Relaxed structures from a DFT study of Hf(NMe2)4 adsorbed on hydroxylated wurtzite ZnO(10-10), with 3.0 terminal OH, 3.0 bridging OH and 3.0 H2O per nm²

They can include metastable forms and reference structures, such as a clean host or a free molecule. Learned potentials proposed many of the starting structures, and made any amorphous part.

A slab (C8H56HfN4O80Zn64), relaxed in r2SCAN+rVV10 with the first 88 atoms held:
213
Lattice="12.9027 0 0 0 10.3924 0 0 0 38" pbc="T T F"
H 1.854 4.167 5.003
H 8.318 4.17 5.008
H 1.847 9.373 5
H 8.319 9.37 5.009
H 6.069 4.037 5.57
H 12.515 4.037 5.569
H 6.075 9.238 5.571
H 12.517 9.236 5.568
O 1.286 4.003 5.761
O 5.088 4.026 5.765
O 7.744 4.007 5.762
O 11.533 4.026 5.764
O 1.282 9.206 5.76
O 5.092 9.226 5.764
O 7.747 9.205 5.763
O 11.533 9.224 5.76
H 4.942 3.122 6.176
H 11.389 3.121 6.174
H 4.946 8.321 6.171
H 11.388 8.32 6.169
H 1.544 2.453 6.562
H 7.999 2.456 6.565
H 1.546 7.647 6.561
H 8.002 7.651 6.565
O 4.84 1.925 7.349
O 11.291 1.925 7.347
Zn 1.596 5.087 7.326
Zn 8.048 5.091 7.327
O 4.841 7.121 7.347
O 11.292 7.121 7.347
Zn 1.595 10.286 7.326
Zn 8.048 10.287 7.33
Zn 4.858 0.016 7.388
Zn 11.307 0.016 7.384
O 1.598 1.899 7.387
O 8.049 1.902 7.389
Zn 4.857 5.213 7.388
Zn 11.308 5.212 7.388
O 1.599 7.095 7.386
O 8.051 7.097 7.39
Zn 3.285 2.573 8.286
Zn 6.37 2.577 8.334
Zn 9.738 2.574 8.288
Zn 12.822 2.575 8.333
O 3.223 4.545 8.29
O 9.675 4.546 8.292
Zn 3.287 7.769 8.285
Zn 6.372 7.772 8.333
Zn 9.739 7.77 8.288
Zn 12.823 7.772 8.332
O 3.223 9.742 8.289
O 9.676 9.742 8.292
O 0.008 4.541 8.365
O 6.46 4.542 8.366
O 0.007 9.737 8.365
O 6.46 9.737 8.367
O 3.217 1.942 10.145
O 9.669 1.943 10.146
O 3.217 7.139 10.144
O 9.669 7.139 10.147
O 0 1.941 10.18
O 6.451 1.942 10.181
Zn 0.002 5.164 10.217
Zn 3.221 5.161 10.169
Zn 6.453 5.164 10.218
Zn 9.673 5.161 10.171
O 0 7.138 10.18
O 6.451 7.138 10.181
Zn 0.001 10.359 10.217
Zn 3.221 10.357 10.169
Zn 6.452 10.36 10.218
Zn 9.673 10.357 10.171
Zn 1.617 2.58 11.08
Zn 4.825 2.575 11.082
Zn 8.068 2.58 11.08
Zn 11.278 2.576 11.082
O 1.624 4.546 11.136
O 4.824 4.545 11.131
O 8.075 4.546 11.136
O 11.277 4.545 11.132
Zn 1.617 7.777 11.079
Zn 4.826 7.771 11.081
Zn 8.068 7.777 11.08
Zn 11.279 7.772 11.082
O 1.623 9.742 11.136
O 4.824 9.74 11.131
O 8.075 9.743 11.136
O 11.276 9.74 11.132
O 8.05 7.153 12.941
O 1.606 1.965 12.956
O 4.838 1.967 12.96
O 8.047 1.964 12.952
O 11.292 1.96 12.955
Zn 1.62 5.193 12.992
Zn 4.832 5.174 12.997
Zn 8.047 5.185 12.992
Zn 11.292 5.182 12.983
O 4.832 7.146 12.955
O 1.615 7.16 12.958
O 11.294 7.153 12.952
Zn 1.617 10.385 12.988
Zn 4.842 10.385 12.979
Zn 8.059 10.389 12.985
Zn 11.285 10.381 12.979
Zn 3.22 2.608 13.881
Zn 6.449 2.584 13.922
Zn 9.665 2.58 13.875
Zn 12.901 2.581 13.903
O 0.007 4.557 13.927
O 6.448 4.557 13.939
O 9.672 4.551 13.894
Zn 0.003 7.776 13.894
Zn 3.231 7.758 13.916
Zn 6.445 7.774 13.9
Zn 9.661 7.778 13.861
O 3.228 9.732 13.887
O -0.001 9.753 13.906
O 6.454 9.753 13.912
O 9.671 9.751 13.902
O 3.211 4.581 13.96
O 3.216 1.956 15.719
O 9.661 1.959 15.726
Zn 9.734 5.182 15.735
O 9.663 7.146 15.706
Zn 3.326 10.381 15.718
Zn 9.741 10.386 15.747
O 6.46 1.942 15.789
O 12.884 1.972 15.784
Zn 3.317 5.204 15.834
Zn 6.358 5.206 15.811
Zn 12.83 5.188 15.776
O 0.001 7.152 15.769
O 3.223 7.164 15.794
O 6.46 7.167 15.755
Zn 6.398 10.361 15.774
Zn 12.818 10.389 15.756
Zn 11.258 7.834 16.643
O 1.621 9.757 16.611
Zn 1.621 2.46 16.734
Zn 4.831 2.611 16.692
Zn 11.258 2.628 16.703
O 4.838 4.503 16.747
O 8.069 4.513 16.691
O 11.279 4.54 16.728
Zn 1.635 7.756 16.713
O 4.841 9.746 16.726
O 8.078 9.694 16.694
O 11.283 9.738 16.725
Zn 8.069 2.51 16.762
O 1.592 4.502 16.761
Zn 8.064 7.675 16.754
Zn 4.869 7.821 16.818
H 1.662 10.31 17.444
H 8.138 5.078 17.509
H 8.123 10.243 17.519
H 1.545 4.861 17.666
H 11.177 5.697 17.824
H 4.741 0.505 17.85
H 11.185 0.533 17.909
H 4.919 5.894 18.14
O 1.91 1.338 18.293
O 4.596 1.4 18.308
O 8.394 1.432 18.33
O 11.038 1.434 18.328
O 8.419 6.618 18.325
O 11.08 6.606 18.267
O 4.965 6.822 18.433
H 3.618 1.402 18.494
H 10.052 1.446 18.515
H 10.113 6.648 18.518
H 0.254 7.171 18.531
O 1.222 7.26 18.541
H 1.311 1.49 19.029
H 0.165 3.32 18.991
H 2.917 3.696 18.958
H 7.723 6.715 18.983
H 7.825 1.598 19.086
H 2.647 9.264 19.232
H 3.956 7.285 19.53
H 0.118 9.287 19.611
H 11.322 8.81 19.722
H 4.245 9.614 19.915
C 0.286 3.74 20.003
C 2.704 4.082 19.965
N 1.384 4.667 20.099
C 3.28 9.135 20.108
H 12.247 4.242 20.24
H 3.483 4.835 20.166
C 12.255 8.92 20.298
N 3.459 7.698 20.389
Hf 1.479 6.628 20.631
H 0.397 2.891 20.698
H 2.87 3.254 20.671
N 12.655 7.673 20.917
H 2.81 9.636 20.959
H 12.074 9.701 21.052
H 5.393 7.963 21.197
H 10.693 6.983 21.282
C 4.435 7.514 21.478
H 4.588 6.452 21.663
C 11.63 7.193 21.821
H 11.951 6.275 22.318
H 4.072 7.974 22.397
H 2.367 4.339 22.636
H 11.4 7.934 22.603
N 1.791 6.358 22.66
H 1.229 8.329 23.124
C 2.277 5.174 23.331
C 1.609 7.43 23.616
H 3.265 5.337 23.797
H 1.598 4.863 24.141
H 2.546 7.692 24.133
H 0.888 7.151 24.401

A slab (C8H56HfN4O80Zn64), relaxed in r2SCAN+rVV10 with the first 88 atoms held:
213
Lattice="12.9027 0 0 0 10.3924 0 0 0 38" pbc="T T F"
H 1.854 4.167 5.003
H 8.318 4.17 5.008
H 1.847 9.373 5
H 8.319 9.37 5.009
H 6.069 4.037 5.57
H 12.515 4.037 5.569
H 6.075 9.238 5.571
H 12.517 9.236 5.568
O 1.286 4.003 5.761
O 5.088 4.026 5.765
O 7.744 4.007 5.762
O 11.533 4.026 5.764
O 1.282 9.206 5.76
O 5.092 9.226 5.764
O 7.747 9.205 5.763
O 11.533 9.224 5.76
H 4.942 3.122 6.176
H 11.389 3.121 6.174
H 4.946 8.321 6.171
H 11.388 8.32 6.169
H 1.544 2.453 6.562
H 7.999 2.456 6.565
H 1.546 7.647 6.561
H 8.002 7.651 6.565
O 4.84 1.925 7.349
O 11.291 1.925 7.347
Zn 1.596 5.087 7.326
Zn 8.048 5.091 7.327
O 4.841 7.121 7.347
O 11.292 7.121 7.347
Zn 1.595 10.286 7.326
Zn 8.048 10.287 7.33
Zn 4.858 0.016 7.388
Zn 11.307 0.016 7.384
O 1.598 1.899 7.387
O 8.049 1.902 7.389
Zn 4.857 5.213 7.388
Zn 11.308 5.212 7.388
O 1.599 7.095 7.386
O 8.051 7.097 7.39
Zn 3.285 2.573 8.286
Zn 6.37 2.577 8.334
Zn 9.738 2.574 8.288
Zn 12.822 2.575 8.333
O 3.223 4.545 8.29
O 9.675 4.546 8.292
Zn 3.287 7.769 8.285
Zn 6.372 7.772 8.333
Zn 9.739 7.77 8.288
Zn 12.823 7.772 8.332
O 3.223 9.742 8.289
O 9.676 9.742 8.292
O 0.008 4.541 8.365
O 6.46 4.542 8.366
O 0.007 9.737 8.365
O 6.46 9.737 8.367
O 3.217 1.942 10.145
O 9.669 1.943 10.146
O 3.217 7.139 10.144
O 9.669 7.139 10.147
O 0 1.941 10.18
O 6.451 1.942 10.181
Zn 0.002 5.164 10.217
Zn 3.221 5.161 10.169
Zn 6.453 5.164 10.218
Zn 9.673 5.161 10.171
O 0 7.138 10.18
O 6.451 7.138 10.181
Zn 0.001 10.359 10.217
Zn 3.221 10.357 10.169
Zn 6.452 10.36 10.218
Zn 9.673 10.357 10.171
Zn 1.617 2.58 11.08
Zn 4.825 2.575 11.082
Zn 8.068 2.58 11.08
Zn 11.278 2.576 11.082
O 1.624 4.546 11.136
O 4.824 4.545 11.131
O 8.075 4.546 11.136
O 11.277 4.545 11.132
Zn 1.617 7.777 11.079
Zn 4.826 7.771 11.081
Zn 8.068 7.777 11.08
Zn 11.279 7.772 11.082
O 1.623 9.742 11.136
O 4.824 9.74 11.131
O 8.075 9.743 11.136
O 11.276 9.74 11.132
O 11.287 7.147 12.946
O 8.047 7.153 12.943
O 1.606 1.965 12.956
O 4.839 1.965 12.959
O 8.048 1.966 12.953
O 11.292 1.963 12.956
Zn 1.612 5.188 12.996
Zn 4.828 5.178 12.995
Zn 8.053 5.185 12.992
Zn 11.299 5.176 12.99
O 1.613 7.156 12.953
O 4.833 7.151 12.96
Zn 1.616 10.385 12.989
Zn 4.843 10.383 12.978
Zn 8.062 10.391 12.984
Zn 11.285 10.384 12.978
Zn 3.22 2.607 13.878
Zn 6.448 2.584 13.918
Zn 9.667 2.582 13.879
Zn 12.901 2.582 13.91
O 0.01 4.557 13.945
O 6.446 4.559 13.935
O 9.672 4.553 13.898
Zn 3.221 7.759 13.909
Zn 6.449 7.777 13.9
Zn 9.663 7.778 13.862
Zn 12.898 7.773 13.884
O 3.231 9.732 13.885
O 6.457 9.756 13.915
O 9.67 9.752 13.901
O 12.899 9.75 13.898
O 3.213 4.58 13.959
Zn 3.326 0.011 15.714
O 3.228 1.977 15.722
O 9.66 1.962 15.728
Zn 9.747 5.184 15.742
O 9.655 7.147 15.705
O 12.89 7.138 15.745
Zn 9.746 10.39 15.746
O 6.454 1.967 15.795
O 12.883 1.971 15.787
Zn 3.279 5.173 15.838
Zn 6.369 5.191 15.798
Zn 12.851 5.172 15.815
O 3.208 7.145 15.789
O 6.458 7.16 15.765
Zn 6.406 10.387 15.77
Zn 12.819 10.39 15.751
Zn 11.262 7.83 16.635
O 1.628 9.753 16.572
Zn 1.62 2.458 16.746
Zn 4.829 2.631 16.714
Zn 11.26 2.629 16.714
O 8.068 4.518 16.694
O 11.277 4.54 16.74
Zn 1.607 7.754 16.695
Zn 4.844 7.837 16.71
O 4.848 9.745 16.705
O 8.075 9.703 16.692
O 11.284 9.734 16.715
Zn 8.074 2.514 16.769
O 1.604 4.491 16.793
O 4.838 4.538 16.774
Zn 8.07 7.69 16.756
H 1.669 10.289 17.42
H 8.136 5.079 17.514
H 8.123 10.256 17.516
H 1.585 4.777 17.751
H 4.758 0.507 17.86
H 11.186 0.526 17.914
H 11.192 5.728 17.86
H 4.846 5.789 18.015
O 1.926 1.285 18.265
O 4.599 1.398 18.307
O 8.381 1.421 18.327
O 11.033 1.427 18.326
O 8.432 6.629 18.323
O 11.081 6.64 18.281
O 4.944 6.721 18.34
H 3.618 1.38 18.49
H 10.05 1.435 18.519
H 10.106 6.674 18.513
O 1.17 7.362 18.518
H 0.202 7.362 18.579
H 0.199 3.278 18.778
H 3.196 3.57 18.789
H 1.351 1.421 19.023
H 7.814 6.757 19.048
H 7.814 1.58 19.086
H 4.275 6.943 19.13
H 2.832 9.153 19.146
H 4.559 9.24 19.531
C 0.392 3.828 19.715
N 1.578 4.659 19.671
C 2.842 3.947 19.759
H 0.36 9.362 19.838
H 12.407 4.446 19.883
H 11.557 8.884 19.873
C 3.571 8.968 19.928
H 3.632 4.615 20.129
N 3.543 7.566 20.347
H 2.801 3.09 20.446
H 0.432 3.078 20.521
Hf 1.649 6.578 20.506
C 12.48 8.944 20.477
H 3.362 9.653 20.762
H 5.573 7.577 20.945
N 12.868 7.656 21.013
H 12.282 9.669 21.282
H 10.891 7.016 21.408
C 4.58 7.349 21.358
H 4.574 6.313 21.698
C 11.854 7.166 21.923
H 1.761 3.757 22.236
H 4.434 7.992 22.235
N 1.897 5.839 22.421
H 12.156 6.211 22.359
H 11.67 7.872 22.748
C 1.899 4.52 23.001
H 1.984 7.852 23.044
H 2.84 4.3 23.531
C 2.002 6.841 23.465
H 1.09 4.401 23.74
H 2.933 6.736 24.042
H 1.167 6.774 24.18

A slab (C8H56HfN4O80Zn64), relaxed in r2SCAN+rVV10 with the first 88 atoms held:
213
Lattice="12.9027 0 0 0 10.3924 0 0 0 38" pbc="T T F"
H 1.854 4.167 5.003
H 8.318 4.17 5.008
H 1.847 9.373 5
H 8.319 9.37 5.009
H 6.069 4.037 5.57
H 12.515 4.037 5.569
H 6.075 9.238 5.571
H 12.517 9.236 5.568
O 1.286 4.003 5.761
O 5.088 4.026 5.765
O 7.744 4.007 5.762
O 11.533 4.026 5.764
O 1.282 9.206 5.76
O 5.092 9.226 5.764
O 7.747 9.205 5.763
O 11.533 9.224 5.76
H 4.942 3.122 6.176
H 11.389 3.121 6.174
H 4.946 8.321 6.171
H 11.388 8.32 6.169
H 1.544 2.453 6.562
H 7.999 2.456 6.565
H 1.546 7.647 6.561
H 8.002 7.651 6.565
O 4.84 1.925 7.349
O 11.291 1.925 7.347
Zn 1.596 5.087 7.326
Zn 8.048 5.091 7.327
O 4.841 7.121 7.347
O 11.292 7.121 7.347
Zn 1.595 10.286 7.326
Zn 8.048 10.287 7.33
Zn 4.858 0.016 7.388
Zn 11.307 0.016 7.384
O 1.598 1.899 7.387
O 8.049 1.902 7.389
Zn 4.857 5.213 7.388
Zn 11.308 5.212 7.388
O 1.599 7.095 7.386
O 8.051 7.097 7.39
Zn 3.285 2.573 8.286
Zn 6.37 2.577 8.334
Zn 9.738 2.574 8.288
Zn 12.822 2.575 8.333
O 3.223 4.545 8.29
O 9.675 4.546 8.292
Zn 3.287 7.769 8.285
Zn 6.372 7.772 8.333
Zn 9.739 7.77 8.288
Zn 12.823 7.772 8.332
O 3.223 9.742 8.289
O 9.676 9.742 8.292
O 0.008 4.541 8.365
O 6.46 4.542 8.366
O 0.007 9.737 8.365
O 6.46 9.737 8.367
O 3.217 1.942 10.145
O 9.669 1.943 10.146
O 3.217 7.139 10.144
O 9.669 7.139 10.147
O 0 1.941 10.18
O 6.451 1.942 10.181
Zn 0.002 5.164 10.217
Zn 3.221 5.161 10.169
Zn 6.453 5.164 10.218
Zn 9.673 5.161 10.171
O 0 7.138 10.18
O 6.451 7.138 10.181
Zn 0.001 10.359 10.217
Zn 3.221 10.357 10.169
Zn 6.452 10.36 10.218
Zn 9.673 10.357 10.171
Zn 1.617 2.58 11.08
Zn 4.825 2.575 11.082
Zn 8.068 2.58 11.08
Zn 11.278 2.576 11.082
O 1.624 4.546 11.136
O 4.824 4.545 11.131
O 8.075 4.546 11.136
O 11.277 4.545 11.132
Zn 1.617 7.777 11.079
Zn 4.826 7.771 11.081
Zn 8.068 7.777 11.08
Zn 11.279 7.772 11.082
O 1.623 9.742 11.136
O 4.824 9.74 11.131
O 8.075 9.743 11.136
O 11.276 9.74 11.132
O 4.839 7.144 12.946
O 8.06 7.154 12.943
O 1.599 1.965 12.957
O 4.836 1.966 12.958
O 8.047 1.964 12.951
O 11.294 1.959 12.956
Zn 1.617 5.19 12.996
Zn 4.824 5.173 12.997
Zn 8.05 5.187 12.991
Zn 11.296 5.184 12.985
O 1.6 7.158 12.958
O 11.306 7.155 12.963
Zn 1.607 10.384 12.989
Zn 4.841 10.386 12.976
Zn 8.06 10.39 12.983
Zn 11.29 10.378 12.98
Zn 3.217 2.603 13.879
Zn 6.447 2.585 13.913
Zn 9.666 2.582 13.872
Zn 12.898 2.587 13.909
O 0.006 4.566 13.945
O 6.447 4.557 13.93
O 9.674 4.553 13.894
Zn 0.006 7.766 13.934
Zn 3.228 7.76 13.889
Zn 6.448 7.773 13.888
Zn 9.672 7.777 13.87
O 3.226 9.736 13.876
O 9.671 9.75 13.896
O 12.898 9.742 13.914
O 6.454 9.752 13.908
O 3.21 4.573 13.959
O 3.218 1.953 15.718
O 9.655 1.954 15.72
Zn 9.737 5.187 15.736
O 3.235 7.157 15.744
O 6.465 7.157 15.745
O 9.676 7.152 15.717
Zn 3.319 10.377 15.71
Zn 9.738 10.382 15.739
O 6.454 1.954 15.784
O 12.877 1.967 15.787
Zn 3.304 5.203 15.837
Zn 6.354 5.192 15.798
Zn 12.835 5.178 15.807
O 0.019 7.153 15.838
Zn 6.396 10.377 15.764
Zn 12.807 10.385 15.763
O 1.612 9.753 16.6
Zn 1.619 2.454 16.728
Zn 4.825 2.615 16.696
Zn 11.249 2.628 16.698
O 8.065 4.512 16.682
O 11.269 4.537 16.734
Zn 8.067 7.686 16.735
Zn 1.642 7.753 16.735
Zn 4.873 7.831 16.742
Zn 11.263 7.82 16.717
O 8.07 9.699 16.686
O 11.269 9.731 16.724
O 4.843 9.753 16.712
Zn 8.066 2.511 16.754
O 1.593 4.492 16.768
O 4.837 4.512 16.758
H 1.679 10.301 17.434
H 8.109 5.077 17.501
H 8.114 10.248 17.511
H 1.529 4.801 17.701
H 4.751 0.503 17.856
H 11.162 0.533 17.895
H 11.124 5.702 17.877
H 4.89 5.925 18.128
O 1.931 1.327 18.286
O 4.603 1.395 18.314
O 8.372 1.429 18.325
O 11.016 1.432 18.319
O 8.331 6.612 18.316
O 10.976 6.601 18.307
O 4.802 6.856 18.41
H 3.192 7.12 18.414
H 3.622 1.392 18.494
H 10.031 1.445 18.508
H 9.996 6.62 18.503
O 2.213 7.321 18.532
H 0.103 3.238 18.844
H 3.003 3.7 18.828
H 1.325 1.452 19.021
H 7.65 6.744 18.982
H 7.793 1.595 19.073
H 11.893 9.106 19.155
H 0.75 9.307 19.183
N 1.344 4.719 19.746
C 0.235 3.796 19.785
C 2.667 4.119 19.787
C 12.777 9.13 19.809
H 3.133 9.366 19.887
H 12.206 4.34 19.952
H 3.429 4.88 20.04
H 4.23 7.294 19.988
Hf 1.589 6.639 20.443
H 2.752 3.324 20.541
H 12.653 10 20.475
H 0.342 3.05 20.59
N 0.011 7.9 20.56
H 10.837 7.585 20.729
N 3.692 7.57 20.837
C 3.607 9.044 20.815
H 4.602 9.496 20.872
C 11.731 7.66 21.363
H 3.014 9.394 21.663
H 11.831 6.731 21.926
H 4.521 6.013 21.986
C 4.455 7.101 22.002
H 5.468 7.52 21.993
H 11.564 8.479 22.079
H 1.729 4.031 22.311
N 1.497 6.113 22.459
H 3.955 7.399 22.921
C 1.665 4.814 23.067
H 1.21 8.111 23.057
C 1.331 7.114 23.491
H 0.82 4.567 23.729
H 2.575 4.758 23.69
H 0.439 6.914 24.106
H 2.185 7.147 24.189

A slab (C8H56HfN4O80Zn64), relaxed in r2SCAN+rVV10 with the first 88 atoms held:
213
Lattice="12.9027 0 0 0 10.3924 0 0 0 38" pbc="T T F"
H 1.854 4.167 5.003
H 8.318 4.17 5.008
H 1.847 9.373 5
H 8.319 9.37 5.009
H 6.069 4.037 5.57
H 12.515 4.037 5.569
H 6.075 9.238 5.571
H 12.517 9.236 5.568
O 1.286 4.003 5.761
O 5.088 4.026 5.765
O 7.744 4.007 5.762
O 11.533 4.026 5.764
O 1.282 9.206 5.76
O 5.092 9.226 5.764
O 7.747 9.205 5.763
O 11.533 9.224 5.76
H 4.942 3.122 6.176
H 11.389 3.121 6.174
H 4.946 8.321 6.171
H 11.388 8.32 6.169
H 1.544 2.453 6.562
H 7.999 2.456 6.565
H 1.546 7.647 6.561
H 8.002 7.651 6.565
O 4.84 1.925 7.349
O 11.291 1.925 7.347
Zn 1.596 5.087 7.326
Zn 8.048 5.091 7.327
O 4.841 7.121 7.347
O 11.292 7.121 7.347
Zn 1.595 10.286 7.326
Zn 8.048 10.287 7.33
Zn 4.858 0.016 7.388
Zn 11.307 0.016 7.384
O 1.598 1.899 7.387
O 8.049 1.902 7.389
Zn 4.857 5.213 7.388
Zn 11.308 5.212 7.388
O 1.599 7.095 7.386
O 8.051 7.097 7.39
Zn 3.285 2.573 8.286
Zn 6.37 2.577 8.334
Zn 9.738 2.574 8.288
Zn 12.822 2.575 8.333
O 3.223 4.545 8.29
O 9.675 4.546 8.292
Zn 3.287 7.769 8.285
Zn 6.372 7.772 8.333
Zn 9.739 7.77 8.288
Zn 12.823 7.772 8.332
O 3.223 9.742 8.289
O 9.676 9.742 8.292
O 0.008 4.541 8.365
O 6.46 4.542 8.366
O 0.007 9.737 8.365
O 6.46 9.737 8.367
O 3.217 1.942 10.145
O 9.669 1.943 10.146
O 3.217 7.139 10.144
O 9.669 7.139 10.147
O 0 1.941 10.18
O 6.451 1.942 10.181
Zn 0.002 5.164 10.217
Zn 3.221 5.161 10.169
Zn 6.453 5.164 10.218
Zn 9.673 5.161 10.171
O 0 7.138 10.18
O 6.451 7.138 10.181
Zn 0.001 10.359 10.217
Zn 3.221 10.357 10.169
Zn 6.452 10.36 10.218
Zn 9.673 10.357 10.171
Zn 1.617 2.58 11.08
Zn 4.825 2.575 11.082
Zn 8.068 2.58 11.08
Zn 11.278 2.576 11.082
O 1.624 4.546 11.136
O 4.824 4.545 11.131
O 8.075 4.546 11.136
O 11.277 4.545 11.132
Zn 1.617 7.777 11.079
Zn 4.826 7.771 11.081
Zn 8.068 7.777 11.08
Zn 11.279 7.772 11.082
O 1.623 9.742 11.136
O 4.824 9.74 11.131
O 8.075 9.743 11.136
O 11.276 9.74 11.132
O 8.046 1.96 12.945
O 11.289 1.956 12.944
O 1.616 1.964 12.956
O 4.83 1.963 12.965
Zn 1.621 5.189 12.99
Zn 4.834 5.182 12.986
Zn 8.055 5.192 12.989
Zn 11.288 5.186 12.982
O 1.609 7.158 12.953
O 4.837 7.156 12.959
O 8.045 7.159 12.953
O 11.293 7.156 12.956
Zn 1.617 10.386 12.989
Zn 4.835 10.381 12.986
Zn 8.055 10.383 12.989
Zn 11.293 10.378 12.98
Zn 3.217 2.573 13.92
Zn 6.45 2.588 13.904
Zn 9.666 2.585 13.863
Zn 12.9 2.589 13.881
O 3.225 4.549 13.924
O 0.005 4.565 13.916
O 6.449 4.566 13.934
O 9.67 4.558 13.9
Zn 0.001 7.767 13.91
Zn 3.22 7.787 13.887
Zn 6.447 7.771 13.92
Zn 9.666 7.775 13.878
O 0.006 9.742 13.905
O 6.447 9.749 13.922
O 9.673 9.745 13.888
O 3.223 9.763 13.93
O 9.665 1.961 15.702
O 12.88 1.962 15.734
O 9.657 7.144 15.724
O 3.217 7.155 15.737
Zn 9.757 10.391 15.728
Zn 6.396 -0.001 15.776
O 3.206 1.97 15.797
O 6.46 1.97 15.769
Zn 3.306 5.187 15.768
Zn 6.385 5.184 15.797
Zn 9.744 5.179 15.752
Zn 12.832 5.179 15.777
O 6.444 7.159 15.802
O 12.901 7.151 15.789
Zn 3.286 10.391 15.786
Zn 12.832 10.385 15.753
Zn 4.844 2.626 16.722
Zn 11.267 2.626 16.669
O 1.616 4.504 16.695
O 8.067 4.5 16.702
O 11.285 4.536 16.731
Zn 4.821 7.839 16.702
Zn 11.265 7.821 16.689
O 1.606 9.711 16.69
O 8.079 9.706 16.655
O 11.29 9.729 16.709
O 4.842 9.752 16.744
Zn 1.578 2.485 16.775
Zn 8.076 2.488 16.771
O 4.838 4.543 16.768
Zn 1.617 7.711 16.758
Zn 8.076 7.711 16.768
H 1.65 5.054 17.518
H 8.119 5.055 17.525
H 1.541 10.291 17.506
H 8.183 10.303 17.457
H 4.878 0.522 17.829
H 11.215 0.521 17.858
H 11.182 5.733 17.903
H 4.738 5.768 17.937
O 1.359 1.375 18.336
O 4.909 1.42 18.307
O 8.495 1.369 18.261
O 11.089 1.421 18.293
O 1.932 6.648 18.338
O 8.372 6.61 18.327
O 11.036 6.636 18.317
O 4.58 6.669 18.347
H 10.091 1.431 18.476
H 10.054 6.647 18.51
H 3.591 6.682 18.518
H 0.444 1.42 18.645
H 3.51 3.859 18.823
H 7.876 1.27 19.021
H 1.365 6.841 19.089
H 7.819 6.8 19.09
H 6.295 3.724 19.324
H 6.286 9.259 19.262
H 8.049 9.283 19.472
H 2.38 1.958 19.694
H 2.038 4.289 19.719
C 3.04 3.854 19.81
H 2.649 10.165 19.821
C 7.088 9.474 19.978
Hf 5.143 1.411 20.322
N 2.987 2.488 20.344
C 6.443 4.024 20.373
H 3.22 8.592 20.401
N 7.008 0.449 20.465
H 7.531 4.107 20.529
H 3.635 4.486 20.471
H 6.01 5.032 20.468
C 3.01 9.63 20.705
H 7.005 8.741 20.796
H 9.085 0.557 20.871
N 5.831 3.069 21.278
N 4.189 10.261 21.261
C 8.114 0.725 21.361
H 2.176 9.591 21.427
H 1.36 2.975 21.628
H 8.078 1.762 21.696
C 2.348 2.5 21.666
H 2.247 1.482 22.037
H 4.875 8.477 22.169
H 8.092 0.077 22.252
H 2.974 3.063 22.362
C 4.691 9.536 22.405
C 5.976 3.443 22.661
H 5.633 9.969 22.754
H 7.032 3.571 22.946
H 5.468 4.395 22.886
H 3.98 9.558 23.246
H 5.547 2.677 23.313

The free adsorbate (C8H24HfN4), relaxed in r2SCAN+rVV10:
37
C8H24HfN4
Hf -0.016 0.003 0.007
C 1.143 -1.999 -2.108
N 0.022 -1.542 -1.317
C -1.187 -2.282 -1.619
H 1.366 -3.06 -1.92
H 0.951 -1.896 -3.187
H 2.04 -1.421 -1.874
H -1.465 -2.199 -2.681
H -2.029 -1.908 -1.027
H -1.075 -3.354 -1.396
C -2.126 1.425 -1.522
N -1.765 1.022 -0.178
C -2.77 1.387 0.792
H -2.232 2.517 -1.611
H -1.36 1.112 -2.242
H -3.077 0.975 -1.845
H -2.472 1.063 1.791
H -3.743 0.925 0.565
H -2.93 2.476 0.822
C 0.098 -2.12 2.366
N 0.13 -0.759 1.884
C 0.373 0.193 2.95
H -0.699 -2.269 3.11
H 1.046 -2.403 2.85
H -0.077 -2.812 1.541
H 1.328 0.002 3.463
H 0.414 1.216 2.557
H -0.42 0.166 3.712
C 2.889 0.833 0.088
N 1.567 1.24 -0.342
C 1.576 2.555 -0.941
H 2.857 -0.152 0.566
H 3.593 0.77 -0.756
H 3.318 1.538 0.817
H 0.568 2.846 -1.246
H 1.945 3.32 -0.241
H 2.222 2.593 -1.83
